Relaxed structures: Sr2Bi2O2S3

Films of Sr2Bi2O2S3 with (010) faces were cut to different thicknesses. Each has the bulk's composition, and bare surfaces. Indices refer to the conventional cell of the ordered crystal (C2/m). The in-plane lattice was held at the bulk's, and all atoms relaxed.

The (010) surface of Sr2Bi2O2S3 (C2/m), 4.0 Å film, relaxed in HSE06:
18
Lattice="11.0453 -0.0512 0 -1.7914 9.3893 0 0 0 14.9764" pbc="T T F"
O 8.227 1.396 6.174
O 1.027 7.942 6.174
Bi 2.159 0.504 6.251
Bi 7.095 8.834 6.251
S 1.03 3.823 6.736
S 8.224 5.515 6.736
S 4.627 4.669 7.297
Sr 6.187 1.871 7.402
Sr 3.067 7.467 7.402
Sr 9.486 2.747 7.574
Sr -0.232 6.591 7.574
S 0 0 7.679
S 3.597 0.846 8.24
S 5.657 8.492 8.24
Bi 2.468 4.165 8.725
Bi 6.786 5.173 8.725
O 7.446 3.221 8.803
O 1.808 6.117 8.803

The (010) surface of Sr2Bi2O2S3 (C2/m), 4.0 Å film, relaxed in PBEsol:
18
Lattice="10.9508 0.0003 0 -1.7334 9.2129 0 0 0 14.9764" pbc="T T F"
O 8.117 1.402 6.176
O 1.1 7.811 6.176
Bi 2.148 0.57 6.276
Bi 7.069 8.643 6.276
S 1.056 3.72 6.667
S 8.161 5.494 6.667
S 4.609 4.607 7.274
Sr 6.139 1.871 7.445
Sr 3.078 7.342 7.445
Sr 9.42 2.735 7.531
Sr -0.203 6.478 7.531
S 0 0 7.703
S 3.552 0.887 8.31
S 5.665 8.326 8.31
Bi 2.46 4.037 8.701
Bi 6.757 5.177 8.701
O 7.442 3.205 8.8
O 1.775 6.008 8.8

The (010) surface of Sr2Bi2O2S3 (C2/m), 4.0 Å film, relaxed in r2SCAN:
18
Lattice="11.0824 -0.0478 0 -1.7948 9.3377 0 0 0 14.9764" pbc="T T F"
Bi 2.155 0.509 6.242
O 8.277 1.41 6.159
O 1.01 7.88 6.159
Bi 7.132 8.781 6.242
S 1.018 3.809 6.754
S 8.269 5.481 6.754
Sr 6.205 1.885 7.345
S 4.644 4.645 7.27
Sr 3.082 7.405 7.345
Sr 9.521 2.712 7.631
Sr -0.233 6.578 7.631
S 0 0 7.706
S 3.625 0.836 8.223
S 5.662 8.454 8.223
Bi 2.489 4.136 8.734
Bi 6.799 5.154 8.734
O 7.449 3.187 8.818
O 1.839 6.103 8.818

The (010) surface of Sr2Bi2O2S3 (C2/m), 5.9 Å film, relaxed in HSE06:
27
Lattice="11.0453 -0.0512 0 -1.7914 9.3893 0 0 0 16.9527" pbc="T T F"
Sr 7.16 3.331 6.132
Sr 2.094 6.007 6.132
S 4.627 4.669 6.314
O 8.694 1.526 6.466
S 0.916 3.319 6.549
S 8.338 6.019 6.549
O 0.56 7.812 6.466
Bi 2.053 0.424 6.56
Bi 7.201 8.914 6.56
S 0 0 8.476
S 3.706 0.74 8.476
Sr 9.712 2.72 8.476
O 7.299 3.567 8.476
Bi 2.774 3.782 8.476
Bi 6.48 5.557 8.476
O 1.955 5.772 8.476
Sr -0.458 6.618 8.476
S 5.548 8.598 8.476
Bi 2.053 0.424 10.393
S 0.916 3.319 10.404
S 8.338 6.019 10.404
Bi 7.201 8.914 10.393
O 8.694 1.526 10.486
O 0.56 7.812 10.486
S 4.627 4.669 10.638
Sr 7.16 3.331 10.82
Sr 2.094 6.007 10.82

The (010) surface of Sr2Bi2O2S3 (C2/m), 5.9 Å film, relaxed in PBEsol:
27
Lattice="10.9508 0.0003 0 -1.7334 9.2129 0 0 0 16.9527" pbc="T T F"
Sr 7.144 3.284 6.148
Sr 2.073 5.929 6.148
O 8.701 1.556 6.443
S 4.609 4.607 6.361
O 0.517 7.658 6.443
Bi 2.031 0.501 6.533
Bi 7.187 8.712 6.533
S 0.931 3.244 6.555
S 8.286 5.97 6.555
S 0 0 8.476
S 3.699 0.749 8.476
Sr 9.641 2.671 8.476
O 7.267 3.497 8.476
Bi 2.838 3.711 8.476
Bi 6.38 5.502 8.476
O 1.951 5.717 8.476
Sr -0.424 6.542 8.476
S 5.518 8.464 8.476
Bi 2.031 0.501 10.42
S 0.931 3.244 10.398
S 8.286 5.97 10.398
Bi 7.187 8.712 10.42
O 8.701 1.556 10.51
O 0.517 7.658 10.51
S 4.609 4.607 10.592
Sr 7.144 3.284 10.805
Sr 2.073 5.929 10.805

The (010) surface of Sr2Bi2O2S3 (C2/m), 5.9 Å film, relaxed in r2SCAN:
27
Lattice="11.0824 -0.0478 0 -1.7948 9.3377 0 0 0 16.9527" pbc="T T F"
Sr 7.169 3.258 6.123
Sr 2.119 6.032 6.123
S 4.644 4.645 6.306
O 8.756 1.502 6.45
O 0.532 7.788 6.45
Bi 2.045 0.471 6.541
Bi 7.243 8.818 6.541
S 0.896 3.358 6.556
S 8.391 5.932 6.556
S 0 0 8.476
S 3.708 0.758 8.476
Sr 9.722 2.711 8.476
O 7.289 3.478 8.476
Bi 2.791 3.795 8.476
Bi 6.496 5.495 8.476
O 1.999 5.812 8.476
Sr -0.434 6.579 8.476
S 5.58 8.532 8.476
Bi 2.045 0.471 10.411
S 0.896 3.358 10.397
S 8.391 5.932 10.397
Bi 7.243 8.818 10.411
O 8.756 1.502 10.503
O 0.532 7.788 10.503
S 4.644 4.645 10.647
Sr 7.169 3.258 10.83
Sr 2.119 6.032 10.83

The (010) surface of Sr2Bi2O2S3 (C2/m), 7.9 Å film, relaxed in HSE06:
36
Lattice="11.0453 -0.0512 0 -1.7914 9.3893 0 0 0 18.9291" pbc="T T F"
Bi 2.034 0.358 6.171
O 8.458 1.544 6.214
O 0.796 7.795 6.214
Bi 7.22 8.98 6.171
S 4.627 4.669 6.611
Sr 6.198 2.131 6.692
Sr 3.055 7.207 6.692
S 0.828 3.913 6.92
S 8.426 5.425 6.92
S 0 0 7.772
S 3.822 0.815 7.871
S 5.432 8.523 7.871
Sr 9.357 2.719 8.154
Sr -0.103 6.619 8.154
Bi 2.728 4.127 8.472
Bi 6.526 5.211 8.472
O 6.846 3.139 8.676
O 2.408 6.199 8.676
O 8.827 1.479 10.253
O 0.427 7.859 10.253
Bi 1.899 0.542 10.457
Bi 7.355 8.796 10.457
Sr 6.315 1.899 10.775
Sr 2.939 7.439 10.775
S 0.805 3.854 11.059
S 8.449 5.484 11.059
S 4.627 4.669 11.157
S 3.799 0.756 12.009
S 5.455 8.582 12.009
Sr 9.474 2.487 12.237
Sr -0.22 6.851 12.237
S 0 0 12.318
O 7.214 3.074 12.715
O 2.04 6.264 12.715
Bi 2.593 4.311 12.758
Bi 6.661 5.027 12.758

The (010) surface of Sr2Bi2O2S3 (C2/m), 7.9 Å film, relaxed in PBEsol:
36
Lattice="10.9508 0.0003 0 -1.7334 9.2129 0 0 0 18.9291" pbc="T T F"
Bi 1.984 0.475 6.314
O 8.413 1.507 6.28
O 0.804 7.706 6.28
Bi 7.234 8.738 6.314
S 4.609 4.607 6.584
Sr 6.168 2.095 6.713
Sr 3.05 7.119 6.713
S 0.835 3.742 6.892
S 8.382 5.472 6.892
S 0 0 7.963
S 3.833 0.848 8.012
S 5.384 8.366 8.012
Sr 9.29 2.718 8.196
Sr -0.072 6.495 8.196
Bi 2.739 4.009 8.465
Bi 6.479 5.204 8.465
O 6.834 3.109 8.658
O 2.383 6.105 8.658
O 8.725 1.498 10.271
O 0.492 7.715 10.271
Bi 1.87 0.597 10.464
Bi 7.348 8.616 10.464
Sr 6.27 1.889 10.733
Sr 2.947 7.324 10.733
S 0.775 3.759 10.917
S 8.442 5.454 10.917
S 4.609 4.607 10.966
S 3.774 0.865 12.037
S 5.444 8.348 12.037
Sr 9.392 2.512 12.216
Sr -0.175 6.701 12.216
S 0 0 12.345
O 7.146 3.099 12.649
Bi 2.625 4.131 12.615
Bi 6.593 5.082 12.615
O 2.071 6.114 12.649

The (010) surface of Sr2Bi2O2S3 (C2/m), 7.9 Å film, relaxed in r2SCAN:
36
Lattice="11.0824 -0.0478 0 -1.7948 9.3377 0 0 0 18.9291" pbc="T T F"
Bi 2.031 0.386 6.21
O 8.516 1.536 6.226
O 0.772 7.754 6.226
Bi 7.257 8.904 6.21
S 4.644 4.645 6.589
Sr 6.241 2.113 6.679
Sr 3.047 7.177 6.679
S 0.832 3.864 6.893
S 8.456 5.426 6.893
S 0 0 7.835
S 3.866 0.798 7.903
S 5.422 8.492 7.903
Sr 9.397 2.717 8.179
Sr -0.11 6.573 8.179
Bi 2.738 4.083 8.458
Bi 6.55 5.207 8.458
O 6.885 3.126 8.668
O 2.403 6.164 8.668
O 8.841 1.471 10.261
O 0.446 7.819 10.261
Bi 1.906 0.562 10.471
Bi 7.382 8.728 10.471
Sr 6.329 1.88 10.75
Sr 2.959 7.41 10.75
S 0.778 3.847 11.026
S 8.51 5.443 11.026
S 4.644 4.645 11.094
S 3.812 0.781 12.036
S 5.476 8.509 12.036
Sr 9.485 2.484 12.25
Sr -0.198 6.806 12.25
S 0 0 12.34
O 7.211 3.061 12.704
Bi 2.613 4.259 12.719
Bi 6.674 5.031 12.719
O 2.077 6.228 12.704
